Relaxed crystal structures

Li4Fe7O12 (P21), relaxed in r2SCAN+U:
{"group": "P2_1", "cell": {"a": 5.127, "b": 8.898, "c": 9.742, "beta": 100.45}, "sites": [["Li", "2a", 0.0023, 0.0012, 0.2546], ["Li", "2a", 0.0185, 0.3353, 0.2586], ["Li", "2a", 0.2597, 0.5, 0.4981], ["Li", "2a", 0.4906, 0.3315, 0.7447], ["Fe", "2a", 0.0198, 0.6591, 0.2622], ["Fe", "2a", 0.2379, 0.3331, 0.0019], ["Fe", "2a", 0.2492, 0.8454, 0.5074], ["Fe", "2a", 0.2671, 0.6582, 0.0112], ["Fe", "2a", 0.2653, 0.9953, 0.9961], ["Fe", "2a", 0.2593, 0.1678, 0.5064], ["Fe", "2a", 0.4894, 0.6656, 0.7427], ["O", "2a", 0.1045, 0.4984, 0.1174], ["O", "2a", 0.1042, 0.0076, 0.6142], ["O", "2a", 0.1104, 0.3216, 0.6219], ["O", "2a", 0.1164, 0.8324, 0.1221], ["O", "2a", 0.1311, 0.679, 0.6278], ["O", "2a", 0.151, 0.1639, 0.1234], ["O", "2a", 0.3348, 0.1702, 0.8769], ["O", "2a", 0.3696, 0.6844, 0.3801], ["O", "2a", 0.3712, 0.0084, 0.3824], ["O", "2a", 0.3835, 0.4961, 0.874], ["O", "2a", 0.3875, 0.3173, 0.3815], ["O", "2a", 0.3869, 0.8221, 0.8901]]}

Li4Fe7O12 (C2/m), relaxed in r2SCAN+U:
{"group": "C2/m", "cell": {"a": 5.152, "b": 8.951, "c": 9.847, "beta": 99.65}, "sites": [["Fe", "2a", 0, 0, 0], ["Li", "4g", 0, 0.3316, 0], ["Li", "4h", 0, 0.1636, 0.5], ["Fe", "4i", 0.7469, 0, 0.2562], ["Fe", "8j", 0.7558, 0.3356, 0.2564], ["O", "4i", 0.3826, 0, 0.1358], ["O", "8j", 0.3851, 0.3347, 0.1309], ["O", "4i", 0.1086, 0, 0.3607], ["O", "8j", 0.1277, 0.3269, 0.3576]]}
